Relaxed structures from a DFT study of antisite disorder in Al2Lu (Fd-3m); long-range order parameter 0.01, where 1 is ordered and 0 random

They can include metastable forms, forms that only their symmetry keeps from distorting, and reference structures, such as a clean host or a free molecule. Many lattices were held, and may come from another functional. Learned potentials proposed many of the starting structures, and made any amorphous part.

A periodic cell (136 Al and 68 Lu atoms), relaxed in PBEsol with the lattice free:
204
Lattice="3.719 -11.0968 7.7591 -12.1633 -7.6755 -3.7931 8.488 -7.6321 -16.3968" pbc="T T T"
Al -2.934 -14.704 -18.848
Al -0.051 -15.212 -17.585
Al -4.361 -13.778 -16.89
Lu 1.086 -11.996 -16.918
Al -1.71 -13.192 -16.825
Al 3.711 -10.255 -16.348
Lu -2.875 -16.086 -15.938
Lu 6.469 -11.636 -15.559
Al 0.097 -19.725 -15.188
Al -1.294 -11.268 -14.856
Al 8.73 -9.788 -14.852
Lu 5.885 -8.104 -14.797
Al -0.24 -17.13 -14.704
Lu 0.03 -14.182 -14.748
Lu 3.397 -12.773 -14.551
Al -2.814 -13.417 -14.349
Lu -5.638 -12.949 -14.173
Lu -2.392 -19.028 -13.82
Lu 4.553 -17.744 -13.711
Al 7.572 -14.115 -13.711
Al 1.044 -11.558 -13.661
Al 3.288 -9.931 -13.566
Al 2.031 -16.259 -13.442
Al -0.7 -21.687 -13.282
Lu -3.981 -15.652 -12.783
Al 8.342 -11.385 -12.813
Al 5.493 -11.553 -12.713
Lu 1.091 -19.239 -12.571
Al 3.645 -7.396 -12.403
Lu 4.804 -14.655 -12.279
Al 1.486 -14.072 -12.201
Lu 10.218 -13.809 -12.229
Lu -0.768 -16.013 -12.045
Lu -1.244 -12.336 -11.98
Al 0.338 -9.606 -11.853
Al -1.382 -23.853 -11.601
Lu 7.879 -16.29 -11.553
Al 6.292 -7.918 -11.645
Lu 1.352 -22.695 -11.42
Al 3.488 -18.808 -11.183
Lu 2.356 -11.717 -11.084
Al -2.727 -18.076 -11.017
Al 7.382 -13.241 -11.028
Al 4.346 -9.659 -10.954
Al -2.305 -9.766 -10.836
Lu -1.523 -20.728 -10.681
Lu -4.713 -11.998 -10.693
Al 5.403 -17.256 -10.649
Al 7.046 -10.307 -10.633
Al -2.7 -14.261 -10.415
Al 1.628 -6.801 -10.354
Lu 2.52 -16.249 -10.312
Al 5.068 -12.399 -10.259
Al -4.919 -16.854 -10.188
Al -6.621 -9.856 -10.175
Al -0.058 -18.022 -10.004
Al 5.186 -20.261 -9.852
Al 7.581 -18.871 -9.792
Al 10.04 -17.944 -9.804
Al 4.339 -7.125 -9.665
Al 1.884 -9.371 -9.586
Lu 0.232 -14.122 -9.479
Al -0.386 -11.013 -9.46
Lu 1.95 -20.267 -9.212
Al 8.842 -14.244 -9.128
Lu 5.817 -14.965 -8.855
Al 3.067 -13.641 -8.882
Al -4.166 -9.755 -8.831
Lu -2.396 -16.478 -8.579
Al -4.496 -14.116 -8.573
Al -6.772 -12.691 -8.557
Al -0.094 -22.361 -8.535
Lu -4.449 -19.267 -8.457
Al 5.574 -9.217 -8.488
Al 3.761 -11.029 -8.427
Al 3.877 -18.067 -8.348
Al 4.531 -4.501 -8.349
Al 8.128 -16.724 -8.237
Al -2.745 -21.794 -8.101
Lu -3.108 -7.065 -8.104
Al -5.842 -16.205 -7.85
Lu 6.874 -11.859 -7.934
Lu -0.004 -7.892 -7.942
Al 2.202 -5.738 -7.945
Lu -1.063 -19.52 -7.624
Lu -1.855 -13.128 -7.533
Al 4.412 -20.479 -7.353
Al 6.506 -18.788 -7.35
Lu 0.483 -16.768 -7.322
Al 2.845 -8.295 -7.278
Al -4.462 -11.8 -7.183
Lu 1.215 -10.988 -7.083
Al -1.86 -10.052 -7.05
Lu -7.055 -10.361 -6.961
Lu 5.439 -6.89 -6.858
Al -10.009 -9.785 -6.844
Lu 3.438 -15.652 -6.737
Al 7.896 -14.231 -6.562
Al 0.972 -13.865 -6.458
Al -1.467 -5.221 -6.549
Al 3.555 -12.741 -6.359
Al -3.811 -15.348 -6.264
Al 6.289 -16.338 -6.124
Al -4.261 -9.13 -6.124
Lu 2.037 -19.361 -5.899
Lu -6.47 -13.904 -5.886
Al -5.199 -6.61 -5.886
Al -2.509 -17.688 -5.825
Lu 2.993 -3.796 -5.836
Lu -0.091 -21.645 -5.561
Lu 4.444 -10.014 -5.645
Al 1.022 -6.163 -5.588
Al 9.03 -16.49 -5.534
Lu -3.295 -20.629 -5.402
Lu -5.499 -17.822 -5.429
Al 4.625 -18.282 -5.299
Al 5.605 -13.79 -5.111
Al 1.055 -8.766 -5.107
Al -3.358 -13.05 -4.979
Lu -1.112 -15.155 -4.766
Lu -1.789 -7.578 -4.809
Al 1.676 -16.572 -4.683
Al -5.413 -11.282 -4.661
Al -6.531 -8.674 -4.664
Al 3.488 -7.176 -4.554
Lu -0.785 -11.53 -4.468
Lu -3.559 -4.671 -4.446
Lu -0.179 -3.871 -4.177
Al 4.298 -15.931 -3.977
Lu -8.215 -11.877 -3.851
Lu -9.49 -8.78 -3.904
Al 2.284 -10.708 -3.797
Lu -0.536 -18.713 -3.688
Al -5.603 -20.204 -3.613
Lu 2.312 -13.715 -3.632
Lu -7.264 -5.972 -3.575
Al -3.332 -9.928 -3.512
Al 7.396 -15.853 -3.45
Al 4.832 -11.815 -3.372
Al -3.475 -18.418 -3.26
Lu -4.068 -15.537 -3.308
Lu -7.555 -15.465 -3.206
Al -4.574 -7.371 -3.198
Al 2.895 -4.817 -3.059
Al 2.534 -18.418 -2.934
Al 0.554 -6.554 -2.924
Al -0.401 -9.107 -2.652
Al -6.056 -17.805 -2.579
Al 4.065 -8.955 -2.452
Al 0.722 -15.917 -2.341
Lu -4.29 -12.515 -2.217
Al -1.07 -13.695 -2.125
Lu -6.322 -9.853 -2.112
Al -1.791 -5.23 -2.119
Lu 5.592 -14.253 -1.903
Al 0.816 -11.656 -1.904
Al -1.693 -16.627 -1.827
Al -1.74 -11.098 -1.559
Al -2.623 -7.929 -1.499
Al 3.246 -16.208 -1.407
Al -4.35 -5.111 -1.223
Al -7.279 -12.741 -1.091
Lu 0.764 -3.935 -1.124
Al -4.832 -19.728 -1.042
Lu -9.369 -10.564 -1.02
Al 1.715 -9.081 -1.035
Al 2.506 -6.556 -1.046
Al -5.611 -14.812 -0.86
Al -4.111 -17.047 -0.713
Lu 3.663 -11.566 -0.661
Al -0.483 -1.194 -0.665
Al 1.64 -13.868 -0.589
Al -2.211 -18.966 -0.547
Al -3.008 -14.581 -0.485
Al -8.034 -15.502 -0.256
Al -3.863 -10.259 -0.274
Al -0.451 -6.59 -0.146
Al -6.679 -17.876 0.016
Lu -5.594 -7.642 -0.017
Al -0.434 -15.345 0.34
Al 4.069 -14.514 0.612
Al 1.081 -11.063 0.622
Al -4.664 -12.718 0.889
Al -6.331 -10.471 0.859
Lu -1.237 -9.282 0.876
Lu -1.55 -12.534 1.141
Al -2.972 -6.951 1.084
Al -4.454 -18.562 1.496
Al 1.09 -5.029 1.475
Al -4.998 -15.917 1.682
Lu 1.518 -8.098 1.726
Al -6.829 -14.075 1.951
Al 3.365 -10.28 2.015
Al -2.492 -15.16 2.143
Al 1.687 -13.231 2.162
Al 4.696 -12.552 2.217
Lu -7.767 -17.063 2.543
Al 0.429 -10.903 3.106
Lu -4.429 -13.601 3.798
Al -1.965 -11.717 4.168
Al 2.191 -9.3 4.315
Al 3.383 -11.876 4.466
Al -1.893 -14.377 4.951
Lu 0.903 -13.292 5.316

A periodic cell (136 Al and 68 Lu atoms), relaxed in PBEsol with the lattice free:
204
Lattice="7.7658 -11.571 3.2742 -15.9942 -3.8715 4.1499 0.3407 -8.4312 -15.9289" pbc="T T T"
Al 4.212 -14.592 -13.807
Lu -1.099 -9.879 -13.544
Al -3.149 -13.546 -13.319
Lu -4.801 -11.068 -13.331
Lu 2.052 -12.217 -12.688
Lu -7.854 -12.349 -12.482
Al 6.233 -18.229 -12.408
Al -12.848 -11.817 -12.15
Al -0.775 -12.754 -12.063
Al 1.812 -15.05 -12.021
Al -3.395 -8.832 -11.965
Al 1.553 -9.447 -11.943
Al 3.946 -16.609 -11.697
Lu 3.468 -19.682 -11.614
Al -5.179 -13.37 -11.361
Al -15.295 -12.339 -11.331
Al -0.668 -8.168 -11.187
Lu 0.775 -17.605 -11.089
Al -7.014 -15.565 -11.117
Al 3.908 -13.773 -10.973
Al -2.789 -11.351 -11.046
Lu -0.144 -20.865 -10.756
Al -2.706 -14.181 -10.808
Lu -8.463 -9.664 -10.807
Al -9.254 -17.318 -10.669
Al -9.505 -14.489 -10.604
Al -0.242 -10.73 -10.389
Al -0.096 -14.848 -10.185
Lu -5.46 -10.573 -10.156
Al -2.173 -16.615 -10.113
Al -2.628 -22.232 -9.871
Al -5.112 -20.953 -9.929
Al 1.496 -12.753 -9.915
Al -9.919 -11.874 -9.892
Lu -12.383 -13.458 -9.801
Lu -6.588 -18.278 -9.729
Al -7.337 -13.091 -9.602
Lu -0.692 -5.732 -9.612
Lu 5.626 -17.795 -9.521
Lu -2.751 -19.261 -9.088
Lu -4.808 -15.517 -9.075
Lu -2.779 -8.617 -9.072
Lu 2.652 -15.692 -8.992
Al 5.623 -14.673 -8.989
Lu -14.564 -10.674 -8.944
Al -10.89 -15.977 -8.779
Al -4.001 -12.682 -8.805
Al 2.783 -9.305 -8.5
Al 0.09 -8.622 -8.543
Lu 1.73 -19.198 -8.41
Al -7.257 -21.011 -8.282
Al -0.174 -16.874 -8.331
Lu 3.786 -12.388 -8.263
Lu -10.347 -9.019 -8.273
Al -2.037 -14.472 -8.241
Al -1.579 -11.7 -8.173
Al -7.691 -10.796 -8.165
Lu -7.872 -15.793 -8.123
Lu -6.2 -8.191 -7.947
Al -3.498 -5.874 -7.852
Lu -9.329 -18.897 -7.688
Al 0.495 -13.957 -7.66
Al 1.012 -11.123 -7.708
Al -12.01 -11.472 -7.529
Al -4.08 -21.615 -7.3
Al -4.224 -10.416 -7.263
Al 3.95 -17.794 -7.152
Al -6.374 -13.237 -7.168
Lu -9.498 -12.983 -7.187
Al -1.195 -6.921 -6.792
Lu -2.843 -16.949 -6.738
Al 4.5 -15.18 -6.65
Al -12.232 -14.418 -6.723
Lu -5.61 -19.078 -6.636
Al -3.988 -14.23 -6.543
Al -0.548 -18.631 -6.358
Al -1.658 -9.705 -6.386
Lu -13.272 -8.618 -6.253
Al -10.028 -15.991 -6.18
Al -5.604 -16.109 -5.971
Al -14.156 -11.315 -6.035
Al -3.761 -7.875 -6.03
Lu 1.526 -16.429 -5.934
Al 2.402 -13.554 -5.903
Lu -5.801 -5.498 -5.874
Al 2.992 -10.889 -5.788
Al -8.635 -9.881 -5.819
Al -6.271 -10.85 -5.698
Lu 1.197 -8.616 -5.711
Al -10.183 -7.766 -5.697
Al -1.336 -14.548 -5.573
Al -2.786 -12.185 -5.616
Al -7.833 -17.349 -5.499
Al -7.884 -14.565 -5.346
Al 5.047 -12.647 -5.263
Lu 0.036 -11.784 -4.976
Lu -2.772 -4.652 -5.031
Al -6.36 -8.285 -4.931
Al -8.007 -19.831 -4.805
Lu 0.395 -5.33 -4.796
Al 6.253 -15.073 -4.635
Lu -11.188 -10.584 -4.555
Al -10.625 -13.721 -4.526
Al -4.043 -18.042 -4.252
Al -8.317 -6.316 -4.286
Lu -5.382 -13.085 -4.166
Al -8.487 -12.193 -4.128
Al -3.678 -15.514 -4.027
Al 3.598 -14.889 -3.956
Lu -3.841 -10.117 -3.957
Lu -1.372 -8.06 -3.929
Lu -1.069 -17.027 -3.829
Al 0.718 -14.505 -3.836
Al -14.197 -10.388 -3.565
Al -11.595 -7.354 -3.617
Al 2.799 -12.307 -3.486
Lu 4.831 -10.197 -3.496
Al -9.368 -16.193 -3.438
Al -4.323 -7.092 -3.434
Al -6.735 -15.625 -3.317
Lu -14.544 -7.566 -3.326
Al -0.786 -2.961 -3.177
Al 1.03 -9.914 -2.995
Al -9.373 -8.772 -2.935
Al 1.317 -7.186 -2.908
Lu -2.151 -13.411 -2.754
Lu -6.838 -10.289 -2.718
Al -3.475 -2.835 -2.692
Al -7.943 -18.271 -2.58
Lu -5.927 -4.634 -2.647
Al 7.285 -14.159 -2.506
Al -6.941 -7.433 -2.407
Al -11.929 -12.263 -2.148
Al -9.8 -14.054 -1.973
Al 0.601 -12.459 -2.042
Lu -2.255 -5.501 -1.983
Al -5.369 -17.346 -1.855
Al -1.38 -10.597 -1.854
Al -4.925 -14.636 -1.573
Al -7.139 -13.045 -1.634
Al 5.324 -12.851 -1.621
Al 2.586 -14.284 -1.516
Al 2.921 -8.957 -1.543
Al -3.031 -8.566 -1.496
Al -2.799 -16.417 -1.381
Al -0.178 -15.234 -1.409
Lu -12.184 -9.056 -1.434
Al 0.669 -4.757 -1.287
Al -10.091 -6.703 -1.128
Lu -4.194 -11.617 -0.9
Al 3.229 -11.512 -0.882
Lu -9.581 -11.292 -0.938
Al 5.706 -10.254 -0.681
Lu -0.15 -7.72 -0.563
Al 2.947 -6.612 -0.611
Lu -7.899 -15.842 -0.502
Al -14.036 -6.738 -0.524
Al -8.385 -8.666 -0.255
Al -7.559 -5.911 -0.307
Al 0.892 -10.472 0.01
Al -4.496 -4.902 0.002
Lu -6.801 -2.983 -0.03
Al -3.6 -2.397 0.025
Lu -5.527 -8.155 0.085
Al -3.079 -14.129 0.217
Al -6.894 -11.029 0.172
Al -12.212 -11.281 0.449
Lu -0.455 -13.059 0.61
Al -2.872 -6.971 0.646
Lu -9.879 -4.11 0.55
Lu -1.359 -4.336 0.811
Al 0.995 -2.688 0.768
Al -5.819 -13.722 0.931
Al -1.24 -16.017 1.017
Al -11.709 -6.508 0.981
Lu -1.964 -9.897 1.122
Lu -4.56 -16.47 1.222
Lu 3.666 -9.32 1.313
Al -10.62 -9.124 1.336
Al -13.274 -8.616 1.323
Al 1.225 -5.865 1.288
Al -8.464 -12.925 1.437
Al 2.625 -12.509 1.547
Lu 5.878 -12.104 1.624
Al -4.892 -10.499 1.786
Al 0.902 -8.628 2
Al -6.168 -5.553 1.964
Lu -8.897 -6.86 2.255
Lu -14.314 -5.685 2.268
Al -10.579 -11.56 2.56
Al 0.461 -11.247 2.666
Lu -7.731 -15.525 2.815
Lu -7.886 -9.872 2.753
Lu -3.321 -12.791 2.919
Lu -1.306 -7.107 3.004
Al -11.167 -4.988 3.189
Al -6.52 -12.561 3.39
Lu -4.637 -7.814 3.453
Al -2.272 -10.106 3.994
Lu -12.295 -7.728 4.141
Al -5.01 -14.982 4.162
Al -4.887 -10.592 4.352
Lu -9.11 -11.991 5.102
Al -7.45 -14.403 5.448

A periodic cell (136 Al and 68 Lu atoms), relaxed in PBEsol with the lattice free:
204
Lattice="0.2634 16.1716 -0.5044 3.2363 -3.4727 -15.0669 -15.9862 -4.1812 -4.353" pbc="T T T"
Al -11.862 -1.62 -19.024
Lu -12.392 6.938 -18.767
Al -11.824 -4.127 -18.057
Al -10.112 1.776 -17.946
Al -12.734 0.743 -17.765
Lu -7.203 7.761 -17.783
Al -5.874 2.801 -17.649
Al -2.89 9.557 -17.251
Al -5.782 5.357 -17.067
Lu -3.249 6.607 -17.126
Lu -8.615 4.43 -17.046
Al -12.212 -6.558 -16.885
Al -10.479 -0.817 -16.917
Al -10.003 7.325 -16.871
Lu -11.766 4.001 -16.827
Al -9.52 -4.961 -16.707
Lu -3.397 -1.426 -16.419
Al -8.44 -2.345 -16.255
Al -0.471 5.615 -16.292
Lu -13.321 -1.674 -15.979
Lu -0.458 8.507 -16.04
Lu -6.382 -4.628 -15.833
Lu -8.104 1.05 -15.768
Al -3.733 3.726 -15.673
Al -12.412 6.914 -15.605
Al -8.211 9.327 -15.59
Al -6.147 -1.344 -15.463
Al -5.571 8.685 -15.465
Al -5.174 1.213 -15.22
Al -7.521 6.611 -15.191
Lu -2.331 11.43 -15.162
Al -11.617 -4.163 -15.128
Al -6.487 3.577 -15.096
Al -10.767 9.157 -15.085
Lu -11.727 1.125 -14.898
Al -3.143 8.437 -14.805
Al 2.41 8.454 -14.821
Al 0.561 11.205 -14.651
Lu 1.847 -1.651 -14.626
Al -2.633 1.03 -14.604
Al -10.078 5.816 -14.553
Al -9.752 3.211 -14.359
Al -13.543 -6.288 -14.333
Al -10.497 -1.498 -14.317
Al 1.098 6.244 -14.338
Al -9.026 -3.761 -14.055
Al 1.344 1.4 -14.086
Al -4.596 -2.818 -13.948
Lu -0.932 3.694 -13.871
Lu -4.684 5.929 -13.942
Lu -12.714 4.427 -13.842
Lu -1.458 -1.846 -13.712
Al -1.555 6.571 -13.726
Al -7.104 10.607 -13.587
Al -7.424 -0.721 -13.349
Al -12.686 -2.795 -13.152
Al -1.499 9.366 -13.158
Al -9.499 0.774 -12.974
Al -3.962 2.875 -13.027
Al -6.627 7.99 -12.951
Al -9.237 9.225 -12.974
Al -6.822 1.933 -12.938
Lu -4.45 10.305 -12.862
Lu -7.651 4.955 -12.807
Lu -11.728 7.601 -12.689
Al 1.678 12.595 -12.678
Al -13.9 1.881 -12.629
Al -11.667 -5.197 -12.525
Lu -4.583 -0.114 -12.427
Al -0.859 11.86 -12.381
Lu -0.858 0.882 -12.281
Lu 1.203 9.439 -12.151
Al -13.669 9.83 -12.168
Al -11.335 2.432 -12.121
Al 1.845 -0.326 -11.966
Al -14.174 6.148 -11.976
Al -10.423 4.94 -11.882
Al -3.465 7.793 -11.92
Lu -6.639 -3.054 -11.783
Al -9.425 -1.876 -11.794
Al -3.471 -3.023 -11.57
Lu -11.998 -0.387 -11.543
Al -9.293 -4.49 -11.371
Lu -2.706 4.983 -11.278
Lu 1.234 5.769 -11.343
Al -8.834 7.328 -11.259
Al -0.965 7.548 -11.166
Al -8.819 2.675 -11.047
Al -0.242 -1.902 -10.941
Lu -14.36 -3.174 -10.748
Al -0.393 3.266 -10.733
Lu -7.149 9.932 -10.664
Lu -7.519 0.064 -10.518
Lu -5.801 3.389 -10.501
Lu -5.797 6.644 -10.482
Al -11.464 -3.208 -10.432
Al -2.476 -0.617 -10.395
Al -2.973 2.024 -10.428
Lu -10.997 9.632 -10.382
Lu -2.053 10.206 -10.367
Al -4.62 11.817 -10.238
Lu -12.766 4.232 -10.142
Al -13.272 7.518 -9.974
Al -8.389 4.983 -9.938
Lu 0.852 11.938 -9.755
Al -4.924 -1.598 -9.646
Al -10.799 6.56 -9.56
Al -4.618 9.269 -9.638
Al -14.104 10.311 -9.54
Al -10.75 1.359 -9.424
Lu 0.331 0.436 -9.318
Al -5.115 0.984 -9.183
Al -2.802 7.367 -9.163
Al -9.211 11.558 -9.205
Al -13.397 1.539 -9.101
Al 1.533 3.449 -9.01
Al -0.622 5.471 -8.976
Lu -2.101 13.306 -8.904
Al -7.112 -3.275 -8.742
Al -8.258 7.539 -8.665
Al -4.059 5.036 -8.612
Lu 0.097 8.263 -8.59
Lu -9.633 -1.523 -8.544
Lu -12.965 -1.173 -8.344
Al -15.131 -3.189 -7.99
Lu -8.304 2.196 -7.849
Lu -1.734 3.074 -7.838
Al -6.757 5.166 -7.802
Lu -12.271 -4.302 -7.675
Al -14.82 3.407 -7.691
Al -13.751 5.867 -7.655
Al -12.456 8.828 -7.723
Al -7.289 9.854 -7.691
Al -1.113 10.858 -7.741
Lu -2.898 0.136 -7.476
Al -9.52 4.902 -7.486
Lu -5.273 7.719 -7.343
Al -9.922 9.649 -7.32
Lu -4.669 11.386 -7.25
Lu -6.362 -0.737 -7.146
Al -0.334 -1.139 -6.906
Al -2.579 8.943 -6.877
Al -11.003 0.619 -6.848
Lu -5.122 2.863 -6.802
Al -11.343 6.585 -6.773
Al 0.963 4.1 -6.566
Lu -8.221 12.399 -6.616
Al -14.216 10.249 -6.479
Al 0.266 12.593 -6.522
Al -14.039 1.135 -6.417
Lu -12.037 3.533 -6.45
Lu -2.304 5.982 -6.436
Al -11.304 -2.053 -6.037
Al -14.806 -1.454 -5.984
Al 0.538 6.785 -6.034
Al -3.803 -2.124 -5.83
Lu -8.327 7.16 -5.723
Al -10.925 11.475 -5.512
Al -1.13 1.491 -5.424
Al -7.74 4.162 -5.381
Lu 0.15 9.707 -5.391
Al -6.334 9.663 -5.3
Al -9.751 2.17 -5.11
Al -14.75 4.449 -5.115
Al -5.347 5.703 -5.12
Lu -13.832 7.396 -5.146
Lu -8.823 -0.783 -4.979
Al -7.098 1.529 -4.923
Al -2.897 3.394 -4.92
Lu -2.171 11.789 -4.936
Al -10.822 8.42 -4.809
Al -6.26 -2.366 -4.702
Al -8.717 10.034 -4.61
Lu -4.302 0.545 -4.501
Al -11.021 5.627 -4.279
Lu -3.909 8.628 -4.201
Al -12.774 9.962 -4.186
Lu -13.61 -3.307 -4.146
Lu -1.36 -1.105 -4.133
Lu -12.278 0.296 -4.094
Al -1.287 7.527 -4.098
Al -4.938 11.55 -4.083
Lu -0.205 4.384 -4.016
Al -5.311 3.232 -3.831
Al 0.664 12.315 -3.811
Al -8.156 12.835 -3.671
Al -2.939 5.629 -3.475
Al -3.816 13.993 -3.526
Al -10.862 -2.289 -3.444
Al -11.558 3.11 -3.387
Al -6.654 7.449 -3.37
Al -9.262 0.978 -2.788
Al -1.67 1.96 -2.791
Al -8.938 3.634 -2.747
Al -6.625 -0.643 -2.598
Al -6.574 4.928 -2.251
Lu -0.886 10.125 -2.249
Lu -1.269 13.591 -2.037
Al -4.582 6.706 -1.748
Al -0.287 0.062 -1.451
Lu -3.624 0.261 -1.399
Lu -3.653 3.725 -1.279
Al -0.775 4.337 -1.23
Lu -1.509 7.124 -1.043
